Relaxed point defects in Al3SbTe3 (Cm)

Each is one defect in a periodic cell, named by the atoms that it adds and removes. Nearby atoms may have rearranged, and its site needn't be the most stable one. Unless it was free, the lattice is the bulk crystal's, which may come from another functional.

One Te vacancy (Al24Sb8Te23, charge +2), relaxed in r2SCAN+rVV10:
55
Lattice="8.4585 8.484 -0.0146 -8.4585 8.484 0.0146 8.4414 0 11.9485" pbc="T T T"
Al -0.047 4.238 0.041
Al -0.045 12.722 0.037
Al 4.147 8.48 0.076
Sb -2.38 4.227 1.279
Sb 1.826 8.487 1.321
Sb -2.38 12.758 1.271
Te 2.236 4.267 1.401
Sb -6.483 8.489 1.425
Te 6.472 8.488 1.403
Te 2.237 12.708 1.401
Al 6.4 6.311 2.939
Al 2.205 6.452 2.926
Al 2.209 10.521 2.926
Al 6.379 10.659 2.938
Al 2.195 14.852 2.943
Al 2.19 2.124 2.95
Al -1.992 5.73 3.322
Al -2.01 11.236 3.306
Te 8.517 10.709 4.548
Te 4.307 2.006 4.617
Te 8.536 6.252 4.555
Te 4.293 6.465 4.583
Te 4.288 10.483 4.596
Te 0.143 10.685 4.633
Te 4.307 14.946 4.614
Te 0.165 6.257 4.658
Al 8.42 8.482 6.031
Al 4.156 4.258 6.099
Al -0.084 8.477 6.129
Al 4.152 12.701 6.096
Sb 6.098 8.485 7.24
Sb 1.844 4.202 7.308
Sb -2.393 8.49 7.319
Sb 1.821 12.777 7.288
Te 6.455 4.231 7.413
Te 2.23 8.489 7.423
Te 10.687 8.487 7.414
Te 6.455 12.737 7.409
Al 6.368 2.034 8.941
Al 2.097 6.261 8.902
Al 10.578 6.3 8.946
Al 6.397 6.456 8.872
Al 6.411 10.509 8.872
Al 2.082 10.72 8.887
Al 10.583 10.667 8.947
Al 6.356 14.934 8.93
Te 4.268 6.194 10.512
Te 4.261 10.776 10.487
Te 8.496 1.987 10.57
Te 12.714 6.252 10.556
Te 8.448 6.495 10.576
Te 8.461 10.459 10.585
Te 12.713 10.703 10.554
Te 8.479 14.967 10.555
Al 3.834 8.492 11.637

One Te vacancy (Al24Sb8Te23, charge -2), relaxed in r2SCAN+rVV10:
55
Lattice="8.4585 8.484 -0.0146 -8.4585 8.484 0.0146 8.4414 0 11.9485" pbc="T T T"
Al -0.086 4.202 0.046
Al 4.185 8.47 0.021
Al -0.074 12.768 0.035
Sb -2.384 4.149 1.277
Sb -6.001 8.496 1.308
Sb 1.872 8.491 1.289
Sb -2.367 12.826 1.274
Te 2.19 4.228 1.43
Te 6.492 8.484 1.427
Te 2.196 12.766 1.432
Al -3.306 8.489 1.693
Al -2.227 6.366 2.688
Al -2.228 10.608 2.682
Al 6.366 6.294 2.941
Al 2.088 6.436 2.923
Al 2.094 10.548 2.917
Al 6.348 10.671 2.937
Al 2.147 2.021 2.972
Al 2.147 14.972 2.972
Te -0.088 6.275 4.449
Te -0.094 10.673 4.431
Te 4.223 6.488 4.549
Te 4.254 2.091 4.586
Te 8.487 6.257 4.571
Te 4.215 10.476 4.562
Te 8.469 10.687 4.559
Te 4.253 14.87 4.587
Al -0.094 8.477 5.965
Al 8.369 8.476 6.043
Al 4.15 4.274 6.062
Al 4.131 12.694 6.058
Sb 1.859 4.288 7.308
Sb -2.361 8.497 7.295
Sb 6.101 8.492 7.306
Sb 1.835 12.671 7.311
Te 6.458 4.251 7.381
Te 2.168 8.482 7.384
Te 10.654 8.476 7.405
Te 6.437 12.728 7.378
Al 6.395 2.05 8.91
Al 10.545 6.26 8.909
Al 6.259 6.422 8.935
Al 6.273 10.551 8.947
Al 10.562 10.697 8.895
Al 6.371 14.927 8.898
Al 2.252 6.301 8.97
Al 2.251 10.664 8.972
Te 8.524 1.979 10.544
Te 12.7 6.232 10.515
Te 8.425 6.452 10.548
Te 8.452 10.515 10.547
Te 12.701 10.701 10.506
Te 8.509 14.984 10.522
Te 4.283 6.333 10.593
Te 4.286 10.597 10.595

One Te vacancy (Al24Sb8Te23, charge +1, atomic moments summing to 0.2 μB), loosely relaxed in r2SCAN+rVV10:
55
Lattice="8.4585 8.484 -0.0146 -8.4585 8.484 0.0146 8.4414 0 11.9485" pbc="T T T"
Al -0.032 12.725 0.048
Al -0.042 4.25 0.061
Al 4.15 8.483 0.085
Sb -2.384 4.242 1.22
Sb -2.385 12.735 1.227
Sb 1.81 8.495 1.291
Te 2.246 4.277 1.417
Sb -6.476 8.497 1.394
Te 6.447 8.473 1.44
Te 2.242 12.718 1.412
Al 2.2 2.108 2.944
Al 6.381 6.254 2.93
Al 2.195 6.483 2.925
Al 2.212 10.51 2.917
Al 6.387 10.719 2.907
Al 2.185 14.882 2.942
Al -1.999 11.295 3.326
Al -2.027 5.38 3.529
Te 8.529 6.245 4.537
Te 8.531 10.724 4.533
Te 4.317 2.011 4.603
Te 0.175 6.279 4.624
Te 4.285 6.452 4.575
Te 4.292 10.52 4.57
Te 0.147 10.67 4.611
Te 4.267 14.978 4.586
Al 8.429 8.487 5.998
Al 4.125 4.247 6.097
Al -0.068 8.461 6.096
Al 4.12 12.751 6.056
Sb 6.125 8.495 7.247
Sb 1.819 4.2 7.324
Sb -2.367 8.495 7.32
Sb 1.809 12.768 7.303
Te 6.436 4.239 7.413
Te 2.231 8.49 7.425
Te 10.681 8.484 7.411
Te 6.426 12.758 7.398
Al 6.374 2.043 8.942
Al 2.104 6.264 8.908
Al 10.574 6.299 8.947
Al 6.398 6.459 8.882
Al 6.41 10.536 8.867
Al 2.091 10.712 8.897
Al 6.353 14.936 8.934
Al 10.589 10.658 8.953
Te 4.275 6.21 10.521
Te 4.273 10.766 10.491
Te 8.498 2.007 10.572
Te 12.708 6.266 10.557
Te 8.453 6.508 10.584
Te 8.457 10.47 10.582
Te 12.717 10.702 10.555
Te 8.483 14.965 10.561
Al 3.928 8.493 11.712

One Sb vacancy (Al24Sb7Te24, charge -3), loosely relaxed in r2SCAN+rVV10:
55
Lattice="8.4585 8.484 -0.0146 -8.4585 8.484 0.0146 8.4414 0 11.9485" pbc="T T T"
Al 4.166 8.464 0.05
Al 0.036 4.264 0.139
Al 0.03 12.706 0.133
Al -5.244 8.467 0.576
Sb -2.309 4.275 1.319
Sb 1.879 8.475 1.35
Sb -2.31 12.705 1.327
Te 6.475 8.474 1.421
Te 2.248 4.153 1.539
Te -2.448 8.48 1.458
Te 2.245 12.834 1.528
Al 2.301 1.457 2.692
Al 2.309 15.536 2.702
Al 2.169 6.387 2.928
Al 2.157 10.585 2.897
Al 6.411 10.701 2.928
Al -2.095 6.326 2.968
Al 6.429 6.257 2.955
Al -2.126 10.636 2.959
Te 8.605 6.316 4.447
Te 8.586 10.635 4.415
Te 0.029 10.68 4.544
Te 4.288 2.043 4.609
Te 0.051 6.258 4.581
Te 4.297 6.467 4.571
Te 4.284 10.494 4.558
Te 4.316 14.937 4.605
Al 8.356 8.484 5.946
Al -0.071 8.481 6.043
Al 4.208 12.735 6.018
Al 4.23 4.229 6.054
Sb 1.902 4.231 7.264
Sb 6.135 8.499 7.317
Sb 1.905 12.713 7.275
Te 6.538 4.251 7.421
Sb -2.335 8.505 7.377
Te 2.186 8.489 7.429
Te 10.639 8.483 7.386
Te 6.46 12.723 7.421
Al 2.211 6.246 8.927
Al 10.58 6.277 8.899
Al 6.302 6.431 8.94
Al 10.6 10.685 8.902
Al 6.44 2.063 8.986
Al 6.319 10.529 8.981
Al 2.233 10.71 8.961
Al 6.395 14.917 8.955
Te 12.71 6.226 10.547
Te 8.475 6.458 10.545
Te 8.58 2.019 10.619
Te 4.235 6.315 10.552
Te 8.512 10.502 10.56
Te 4.255 10.59 10.6
Te 12.721 10.709 10.552
Te 8.542 14.927 10.569

One Sb vacancy (Al24Sb7Te24, charge +1), loosely relaxed in r2SCAN+rVV10:
55
Lattice="8.4585 8.484 -0.0146 -8.4585 8.484 0.0146 8.4414 0 11.9485" pbc="T T T"
Al 4.136 8.475 0.05
Al -0.042 4.205 0.063
Al -0.036 12.755 0.071
Al -4.446 8.533 0.312
Sb -2.335 4.252 1.319
Sb -2.331 12.723 1.321
Te 2.245 4.099 1.408
Te -2.05 8.492 1.448
Sb 1.851 8.482 1.377
Te 6.456 8.483 1.401
Te 2.251 12.857 1.431
Al 2.305 1.676 2.732
Al 2.234 15.185 2.828
Al 2.151 6.338 2.949
Al 6.381 6.285 2.916
Al 6.407 10.689 2.911
Al -2.033 6.27 2.964
Al 2.178 10.599 2.966
Al -2.022 10.704 2.967
Te 8.594 6.356 4.448
Te 8.674 10.572 4.378
Te 4.303 1.937 4.524
Te 4.295 14.999 4.542
Te 0.054 6.217 4.615
Te 4.284 6.435 4.576
Te 4.319 10.507 4.586
Te 0.067 10.743 4.609
Al 4.119 4.201 6.031
Al -0.038 8.484 6.045
Al 4.135 12.74 6.035
Al 8.412 8.491 6.05
Sb 1.828 4.226 7.305
Sb -2.344 8.496 7.304
Sb 6.099 8.502 7.319
Sb 1.836 12.73 7.298
Te 2.24 8.485 7.412
Te 10.686 8.484 7.417
Te 6.36 4.272 7.489
Te 6.421 12.706 7.45
Al 2.112 6.29 8.928
Al 10.578 6.278 8.92
Al 2.108 10.68 8.929
Al 10.577 10.679 8.928
Al 6.358 14.943 8.936
Al 6.359 2.025 8.953
Al 6.299 6.49 9.014
Al 6.341 10.512 8.997
Te 8.494 1.962 10.587
Te 12.699 6.241 10.554
Te 8.479 6.456 10.578
Te 8.493 10.49 10.606
Te 4.175 10.681 10.639
Te 12.694 10.71 10.558
Te 8.491 14.99 10.573
Te 4.141 6.33 10.679

One Sb vacancy (Al24Sb7Te24, charge -1), loosely relaxed in r2SCAN+rVV10:
55
Lattice="8.4585 8.484 -0.0146 -8.4585 8.484 0.0146 8.4414 0 11.9485" pbc="T T T"
Al -0.069 4.297 0.056
Al 4.122 8.469 0.051
Al -0.063 12.669 0.063
Al -4.929 8.473 0.966
Sb -2.348 4.29 1.338
Sb -2.347 12.688 1.339
Te 2.233 4.362 1.365
Sb 1.832 8.488 1.368
Te 6.437 8.478 1.393
Te 2.237 12.611 1.378
Te -2.252 8.475 1.501
Al 2.446 1.939 2.5
Al 2.439 15.029 2.537
Al 6.45 6.265 2.912
Al 6.438 10.696 2.897
Al -2.033 6.29 3.017
Al 2.164 6.45 2.986
Al 2.169 10.516 2.991
Al -2.042 10.669 3.001
Te 8.724 6.335 4.306
Te 8.73 10.596 4.262
Te 4.272 2.022 4.547
Te 0.08 6.226 4.647
Te 4.328 6.448 4.57
Te 4.336 10.5 4.578
Te 0.068 10.719 4.632
Te 4.283 14.927 4.564
Al 8.472 8.477 5.899
Al 4.152 4.226 6.053
Al -0.03 8.478 6.078
Al 4.163 12.725 6.052
Sb 6.168 8.494 7.237
Sb 1.849 4.251 7.306
Sb -2.331 8.493 7.33
Sb 1.855 12.704 7.302
Te 10.689 8.486 7.393
Te 6.397 4.297 7.492
Te 2.222 8.488 7.459
Te 6.425 12.69 7.465
Al 10.562 6.279 8.898
Al 10.566 10.682 8.907
Al 6.365 14.928 8.948
Al 6.378 2.047 8.958
Al 2.169 6.269 8.979
Al 6.221 6.526 9.004
Al 6.253 10.471 8.99
Al 2.183 10.701 8.991
Te 12.694 6.239 10.54
Te 8.439 6.503 10.524
Te 8.452 10.456 10.541
Te 12.697 10.701 10.543
Te 8.509 2.022 10.611
Te 8.497 14.936 10.595
Te 4.141 6.405 10.705
Te 4.179 10.54 10.683

One Sb vacancy (Al24Sb7Te24, charge -2, atomic moments summing to 0.4 μB), loosely relaxed in r2SCAN+rVV10:
55
Lattice="8.4585 8.484 -0.0146 -8.4585 8.484 0.0146 8.4414 0 11.9485" pbc="T T T"
Al 4.16 8.468 0.036
Al -0.021 4.283 0.081
Al -0.021 12.691 0.082
Al -5.235 8.506 0.99
Sb -2.329 4.286 1.321
Sb 1.869 8.487 1.346
Sb -2.329 12.703 1.325
Te 2.248 4.292 1.437
Te 6.468 8.481 1.409
Te 2.251 12.703 1.433
Te -2.433 8.487 1.483
Al 2.335 1.837 2.655
Al 2.33 15.163 2.656
Al 6.436 6.263 2.928
Al 6.422 10.707 2.909
Al -2.082 6.318 2.983
Al 2.164 6.439 2.964
Al 2.167 10.544 2.95
Al -2.093 10.655 2.974
Te 8.64 6.318 4.411
Te 8.631 10.632 4.384
Te 4.282 2.048 4.594
Te 0.055 6.243 4.599
Te 4.315 6.46 4.57
Te 4.315 10.488 4.565
Te 0.048 10.69 4.58
Te 4.287 14.91 4.592
Al 8.428 8.481 5.956
Al 4.191 12.717 6.048
Al 4.188 4.234 6.067
Al -0.038 8.474 6.061
Sb 1.867 4.24 7.283
Sb -2.324 8.492 7.343
Sb 6.162 8.494 7.276
Sb 1.879 12.711 7.285
Te 6.495 4.241 7.416
Te 2.219 8.484 7.428
Te 10.688 8.482 7.395
Te 6.472 12.712 7.415
Al 2.23 6.252 8.947
Al 10.587 6.272 8.897
Al 6.262 6.444 8.934
Al 10.587 10.687 8.903
Al 6.397 14.915 8.941
Al 6.417 2.048 8.962
Al 6.28 10.511 8.969
Al 2.234 10.702 8.965
Te 12.72 6.228 10.541
Te 8.459 6.471 10.51
Te 8.477 10.484 10.54
Te 12.718 10.708 10.541
Te 8.556 2.019 10.604
Te 4.236 6.331 10.579
Te 4.236 10.575 10.608
Te 8.541 14.934 10.57

One Al vacancy (Al23Sb8Te24, charge -3), relaxed in r2SCAN+rVV10:
55
Lattice="8.4585 8.484 -0.0146 -8.4585 8.484 0.0146 8.4414 0 11.9485" pbc="T T T"
Al 4.18 8.466 0.08
Al -0.025 12.748 0.106
Al 0.038 4.26 0.181
Al -4.383 8.434 0.187
Sb -2.329 4.235 1.345
Sb 1.892 8.475 1.331
Sb -2.324 12.713 1.339
Te 6.451 8.512 1.441
Te -2.009 8.498 1.466
Sb -6.533 8.732 1.51
Te 2.246 12.728 1.466
Te 2.199 4.086 1.558
Al 2.158 6.325 2.835
Al 2.118 15.062 2.829
Al 6.386 6.289 2.935
Al 2.157 10.514 2.946
Al -2.082 6.288 2.962
Al -2.155 10.688 3.035
Al 6.433 10.707 3.029
Te 4.227 2.037 4.525
Te 8.509 6.257 4.549
Te 4.254 6.461 4.544
Te 8.527 10.667 4.509
Te 0.058 6.239 4.572
Te 4.254 10.491 4.59
Te 0.051 10.697 4.573
Te 4.244 14.946 4.551
Al 8.316 8.552 5.949
Al 4.233 4.168 5.958
Al -0.081 8.463 6.019
Al 4.186 12.74 6.022
Sb 1.941 4.272 7.28
Sb -2.367 8.476 7.313
Sb 6.091 8.455 7.326
Sb 1.907 12.743 7.321
Te 6.476 4.258 7.424
Te 2.18 8.491 7.443
Te 10.614 8.494 7.383
Te 6.461 12.721 7.416
Al 6.399 2.046 8.917
Al 10.59 6.316 8.927
Al 6.37 6.424 8.95
Al 6.35 10.513 8.929
Al 10.595 10.698 8.879
Al 6.385 14.921 8.94
Al 2.169 6.277 8.959
Al 2.143 10.696 8.962
Te 8.501 10.533 10.544
Te 12.716 10.68 10.524
Te 8.493 2.034 10.578
Te 4.278 6.236 10.588
Te 12.714 6.235 10.562
Te 8.484 6.452 10.568
Te 4.26 10.659 10.58
Te 8.507 14.978 10.58

One Al vacancy (Al23Sb8Te24, charge -1), relaxed in r2SCAN+rVV10:
55
Lattice="8.4585 8.484 -0.0146 -8.4585 8.484 0.0146 8.4414 0 11.9485" pbc="T T T"
Al 4.148 8.473 0.009
Al -0.064 4.26 0.066
Al -0.067 12.715 0.069
Sb -2.368 4.274 1.32
Sb -5.683 8.496 1.276
Sb 1.848 8.489 1.328
Sb -2.366 12.714 1.336
Te 2.226 4.254 1.442
Te 6.456 8.485 1.417
Te 2.226 12.735 1.437
Te -2.727 8.494 1.497
Al 6.369 6.278 2.936
Al 2.142 10.538 2.949
Al 6.358 10.7 2.915
Al 2.252 2.044 2.962
Al -2.155 6.307 2.978
Al 2.136 6.442 2.957
Al -2.169 10.673 2.988
Al 2.246 14.944 2.955
Te 8.545 6.3 4.504
Te 8.531 10.647 4.482
Te 0.001 10.667 4.55
Te 0.003 6.28 4.565
Te 4.262 6.48 4.585
Te 4.268 10.476 4.586
Te 4.264 2.063 4.698
Te 4.27 14.895 4.675
Al 8.419 8.48 6.048
Al 4.163 4.289 6.131
Al -0.054 8.479 6.083
Al 4.159 12.673 6.107
Sb 1.821 4.26 7.285
Sb 6.135 8.494 7.289
Sb 1.835 12.708 7.288
Te 6.496 4.246 7.401
Sb -2.341 8.494 7.359
Te 2.208 8.485 7.433
Te 10.692 8.487 7.433
Te 6.465 12.731 7.4
Al 10.57 6.259 8.92
Al 6.274 6.43 8.93
Al 6.282 10.538 8.949
Al 10.565 10.71 8.917
Al 6.403 2.06 8.959
Al 2.222 6.255 8.95
Al 2.228 10.707 8.96
Al 6.383 14.916 8.95
Te 4.256 6.279 10.528
Te 8.448 6.478 10.544
Te 4.261 10.667 10.543
Te 12.706 10.724 10.542
Te 8.539 2.013 10.597
Te 12.71 6.218 10.551
Te 8.458 10.489 10.561
Te 8.524 14.95 10.577

One Al vacancy (Al23Sb8Te24, charge -2, atomic moments summing to 0.5 μB), relaxed in r2SCAN+rVV10:
55
Lattice="8.4585 8.484 -0.0146 -8.4585 8.484 0.0146 8.4414 0 11.9485" pbc="T T T"
Al 4.179 8.477 0.045
Al -0.063 4.254 0.072
Al -0.067 12.715 0.073
Sb -6.054 8.497 1.225
Sb 1.869 8.488 1.324
Sb -2.346 4.291 1.354
Te -2.373 8.496 1.445
Te 6.488 8.488 1.433
Sb -2.346 12.698 1.364
Te 2.212 4.238 1.459
Te 2.212 12.747 1.452
Al 2.159 1.977 2.933
Al 6.38 6.274 2.946
Al -2.081 6.39 2.943
Al 6.366 10.706 2.932
Al 2.158 15.009 2.923
Al 2.132 6.438 2.956
Al 2.134 10.542 2.951
Al -2.093 10.594 2.95
Te 8.498 10.684 4.546
Te 4.259 2.034 4.615
Te 0.031 6.261 4.6
Te 8.517 6.276 4.559
Te 4.26 6.468 4.582
Te 4.26 10.486 4.585
Te 0.028 10.698 4.591
Te 4.262 14.923 4.596
Al 4.158 4.236 6.073
Al -0.041 8.482 6.079
Al 8.4 8.483 6.056
Al 4.152 12.725 6.057
Sb 1.85 4.252 7.3
Sb -2.341 8.489 7.344
Sb 6.126 8.488 7.31
Sb 1.855 12.719 7.302
Te 6.469 4.239 7.393
Te 2.21 8.486 7.447
Te 10.686 8.487 7.433
Te 6.444 12.733 7.394
Al 6.394 2.058 8.947
Al 10.58 6.266 8.932
Al 6.253 6.418 8.944
Al 10.574 10.705 8.928
Al 6.377 14.912 8.943
Al 2.244 6.253 8.966
Al 6.262 10.544 8.958
Al 2.249 10.714 8.971
Te 8.448 6.468 10.536
Te 8.529 2.021 10.57
Te 12.717 6.225 10.569
Te 4.255 6.311 10.568
Te 8.458 10.494 10.551
Te 4.259 10.625 10.577
Te 12.714 10.721 10.555
Te 8.515 14.939 10.558

One interstitial Te atom (Al24Sb8Te25, charge -2), relaxed in r2SCAN+rVV10:
57
Lattice="8.4585 8.484 -0.0146 -8.4585 8.484 0.0146 8.4414 0 11.9485" pbc="T T T"
Al -0.023 4.248 0.088
Al -4.286 8.456 0.092
Al 4.114 8.473 0.147
Al 0.014 12.695 0.09
Sb -2.291 4.146 1.338
Te 6.526 8.352 1.282
Sb -6.571 8.609 1.32
Sb -2.305 12.648 1.319
Te 2.287 12.788 1.404
Te 2.258 4.323 1.476
Te -2.039 8.395 1.472
Sb 1.904 8.73 1.553
Al 6.588 10.524 2.829
Al 6.351 6.238 2.903
Al 2.139 15.003 2.862
Al 2.263 2.098 2.973
Al -2.139 6.179 2.991
Al 2.12 6.54 2.977
Al -2.121 10.592 2.962
Al 2.344 10.805 3.286
Te 8.484 6.255 4.51
Te 4.695 10.244 4.49
Te 8.621 10.675 4.546
Te 4.182 14.905 4.529
Te 4.296 1.98 4.644
Te 0.018 6.215 4.607
Te 4.276 6.441 4.581
Te -0.083 10.618 4.585
Al 3.108 12.474 5.192
Al 8.409 8.463 6.03
Al 4.199 4.237 6.067
Al -0.118 8.449 6.08
Sb 1.929 4.245 7.352
Sb -2.369 8.412 7.408
Te 10.669 8.419 7.44
Te 2.205 8.534 7.405
Sb 6.14 8.519 7.355
Sb 1.187 12.763 7.417
Te 6.435 4.266 7.497
Te 4.184 12.603 7.587
Te 7.162 12.727 7.557
Al 2.128 10.783 8.905
Al 6.38 2.005 8.985
Al 10.507 6.21 8.98
Al 2.165 6.328 8.953
Al 6.426 6.506 9.011
Al 6.447 10.605 8.964
Al 10.583 10.631 8.955
Al 6.447 14.84 9.007
Te 8.483 1.983 10.623
Te 4.276 6.237 10.574
Te 12.683 6.26 10.588
Te 4.264 10.66 10.584
Te 12.699 10.684 10.565
Te 8.577 14.986 10.649
Te 8.473 6.561 10.721
Te 8.546 10.414 10.667

One interstitial Te atom (Al24Sb8Te25, charge -1, atomic moments summing to 0.4 μB), relaxed in r2SCAN+rVV10:
57
Lattice="8.4585 8.484 -0.0146 -8.4585 8.484 0.0146 8.4414 0 11.9485" pbc="T T T"
Al -0.053 4.241 0.083
Al -4.269 8.463 0.118
Al 4.186 8.461 0.106
Al -0.008 12.712 0.089
Sb 1.853 8.444 1.297
Sb -6.572 8.543 1.328
Sb -2.318 12.688 1.334
Sb -2.327 4.208 1.363
Te 6.505 8.444 1.403
Te 2.256 12.73 1.449
Te 2.243 4.248 1.45
Te -2.005 8.444 1.484
Al 6.359 6.26 2.934
Al 2.176 10.485 2.911
Al 6.423 10.62 2.93
Al 2.14 14.965 2.915
Al 2.201 2.051 2.968
Al -2.106 6.24 3
Al 2.146 6.44 2.963
Al -2.093 10.645 2.973
Te 4.298 10.374 4.483
Te 4.216 15.003 4.543
Te 4.284 1.995 4.628
Te 0.051 6.233 4.611
Te 8.481 6.275 4.55
Te 4.269 6.464 4.589
Te 0.051 10.644 4.551
Te 8.541 10.679 4.571
Al 3.137 12.659 5.321
Al 4.178 4.24 6.058
Al -0.041 8.46 6.089
Al 8.419 8.472 6.076
Sb 6.13 8.551 7.342
Sb 1.936 4.245 7.389
Te 6.426 4.245 7.449
Sb -2.326 8.426 7.366
Te 2.253 8.512 7.447
Sb 1.21 12.74 7.402
Te 10.701 8.424 7.452
Te 7.202 12.724 7.564
Te 4.261 12.681 7.667
Al 2.147 10.766 8.925
Al 6.397 2.004 8.965
Al 10.599 6.182 8.955
Al 2.166 6.325 9.002
Al 6.39 6.486 8.955
Al 6.482 10.594 8.988
Al 10.607 10.624 8.977
Al 6.49 14.86 8.988
Te 8.485 1.979 10.619
Te 4.291 6.239 10.595
Te 12.762 6.263 10.594
Te 8.461 6.505 10.629
Te 4.285 10.657 10.595
Te 12.733 10.688 10.571
Te 8.563 10.42 10.686
Te 8.57 15.008 10.682

One interstitial Te atom (Al24Sb8Te25, charge -3, atomic moments summing to 0.3 μB), relaxed in r2SCAN+rVV10:
57
Lattice="8.4585 8.484 -0.0146 -8.4585 8.484 0.0146 8.4414 0 11.9485" pbc="T T T"
Al -0.034 4.247 0.082
Al -4.25 8.473 0.092
Al -0.005 12.691 0.086
Al 4.136 8.493 0.17
Sb -2.306 4.111 1.308
Te 6.535 8.324 1.31
Sb -6.555 8.621 1.281
Sb -2.327 12.623 1.296
Te 2.269 12.806 1.399
Te 2.245 4.345 1.477
Te -2.029 8.354 1.49
Sb 1.915 8.752 1.562
Al 6.612 10.511 2.829
Al 6.33 6.187 2.926
Al -2.117 10.573 2.945
Al 2.137 15.033 2.852
Al 2.259 2.097 2.955
Al -2.158 6.11 3.011
Al 2.118 6.563 2.996
Al 2.345 10.823 3.299
Te 8.498 6.28 4.497
Te 4.716 10.288 4.503
Te 8.639 10.688 4.55
Te 4.148 14.913 4.525
Te 4.29 1.981 4.626
Te 0.027 6.236 4.608
Te 4.244 6.458 4.599
Te -0.102 10.633 4.587
Al 3.073 12.49 5.207
Al 8.436 8.465 6.026
Al 4.173 4.232 6.052
Al -0.106 8.457 6.073
Sb 6.162 8.533 7.35
Sb 1.922 4.194 7.361
Sb -2.362 8.428 7.403
Te 10.683 8.391 7.432
Te 2.211 8.52 7.386
Sb 1.16 12.711 7.42
Te 6.415 4.277 7.484
Te 7.144 12.746 7.549
Te 4.164 12.634 7.599
Al 2.157 6.307 8.928
Al 2.137 10.745 8.935
Al 6.384 2.022 8.985
Al 10.516 6.166 8.96
Al 6.437 6.513 9.005
Al 6.466 10.617 8.968
Al 10.604 10.579 8.977
Al 6.435 14.854 9.008
Te 8.46 1.983 10.633
Te 4.274 6.262 10.559
Te 12.68 6.295 10.603
Te 4.313 10.691 10.605
Te 12.726 10.701 10.581
Te 8.573 14.982 10.64
Te 8.485 6.559 10.715
Te 8.542 10.412 10.667

One interstitial Sb atom (Al24Sb9Te24, charge +1), loosely relaxed in r2SCAN+rVV10:
57
Lattice="8.4585 8.484 -0.0146 -8.4585 8.484 0.0146 8.4414 0 11.9485" pbc="T T T"
Al 4.173 8.265 0.098
Al -4.261 8.524 0.077
Sb 3.778 11.964 0.638
Sb 1.832 8.415 1.248
Sb -6.578 8.577 1.292
Te 2.178 4.259 1.38
Te 6.466 8.471 1.439
Te -1.989 8.55 1.439
Sb -2.514 12.738 1.389
Sb -2.105 4.234 1.551
Te 1.355 12.907 2.021
Al 2.53 10.483 2.704
Al 2.207 2.089 2.936
Al 2.108 6.426 2.917
Al 6.37 6.292 2.989
Al -2.106 6.45 3.012
Al -1.98 10.73 3.027
Al 6.43 10.567 3.067
Al 2.087 15.208 3.081
Te 0.219 10.554 4.508
Te 4.306 2.033 4.583
Te 0.024 6.157 4.567
Te 4.219 6.502 4.568
Te 8.584 10.744 4.594
Te 4.252 14.973 4.599
Te 8.463 6.383 4.687
Te 4.343 10.444 4.661
Al 4.171 4.269 6.019
Al -0.021 8.418 5.998
Al 4.187 12.717 6.049
Al 8.36 8.583 6.12
Sb -2.32 8.486 7.201
Sb 1.896 4.289 7.318
Te 6.479 4.327 7.331
Sb 6.048 8.587 7.311
Sb 1.866 12.721 7.252
Te 2.235 8.466 7.428
Te 10.663 8.504 7.415
Te 6.479 12.757 7.393
Al 6.597 2.063 8.703
Al 10.629 6.263 8.887
Al 6.384 6.514 8.866
Al 2.204 10.695 8.89
Al 10.584 10.713 8.885
Al 6.372 14.968 8.877
Al 2.177 6.304 8.963
Al 6.382 10.584 8.954
Te 12.872 10.264 10.241
Te 8.533 2.006 10.508
Te 12.756 6.102 10.505
Te 4.34 6.321 10.541
Te 8.495 6.527 10.499
Te 8.479 15.055 10.523
Te 8.524 10.572 10.593
Te 4.273 10.745 10.577
Al 8.417 4.274 11.854
Al 8.141 12.851 11.907

One interstitial Sb atom (Al24Sb9Te24, charge +3), loosely relaxed in r2SCAN+rVV10:
57
Lattice="8.4585 8.484 -0.0146 -8.4585 8.484 0.0146 8.4414 0 11.9485" pbc="T T T"
Al -0.032 4.26 0.055
Al -0.03 12.548 0.083
Sb 0.064 15.565 1.108
Sb -2.34 4.319 1.293
Sb -2.379 12.728 1.289
Te 2.26 4.324 1.415
Te -1.956 8.515 1.438
Sb 1.913 8.538 1.354
Te 2.306 12.746 1.41
Te 6.117 8.534 1.641
Sb -6.077 8.556 1.634
Al -2.014 6.315 2.97
Al 2.168 6.487 2.982
Al 2.182 10.574 2.983
Al -2.083 10.699 2.955
Al 6.379 10.892 3.021
Al 2.142 2.297 3.072
Al 6.284 6.167 3.07
Al 2.349 14.814 3.109
Te 4.28 2.01 4.604
Te 0.079 6.279 4.61
Te 8.552 6.302 4.553
Te 4.293 10.507 4.619
Te 0.042 10.768 4.566
Te 8.488 10.761 4.611
Te 4.241 6.459 4.682
Te 4.41 14.961 4.695
Al -0.036 8.531 6.024
Al 4.196 4.209 6.116
Al 8.429 8.515 6.077
Al 4.201 12.709 6.109
Sb 1.871 4.266 7.302
Sb 6.11 8.502 7.274
Sb -2.326 8.59 7.291
Sb 1.866 12.772 7.277
Te 6.509 4.259 7.413
Te 10.731 8.524 7.378
Te 2.254 8.598 7.382
Te 6.493 12.752 7.426
Al 2.344 6.372 8.786
Al 6.237 14.991 8.827
Al 10.583 6.323 8.882
Al 6.443 6.463 8.894
Al 6.42 10.533 8.909
Al 10.613 10.705 8.91
Al 2.12 10.75 8.937
Al 6.443 2.085 8.957
Te 8.535 14.713 10.321
Te 4.32 6.232 10.538
Te 12.703 6.243 10.532
Te 4.294 10.789 10.52
Te 12.745 10.788 10.519
Te 8.537 1.972 10.632
Te 8.517 6.486 10.555
Te 8.528 10.369 10.559
Al 4.35 8.517 11.823
Al 12.495 8.528 11.817
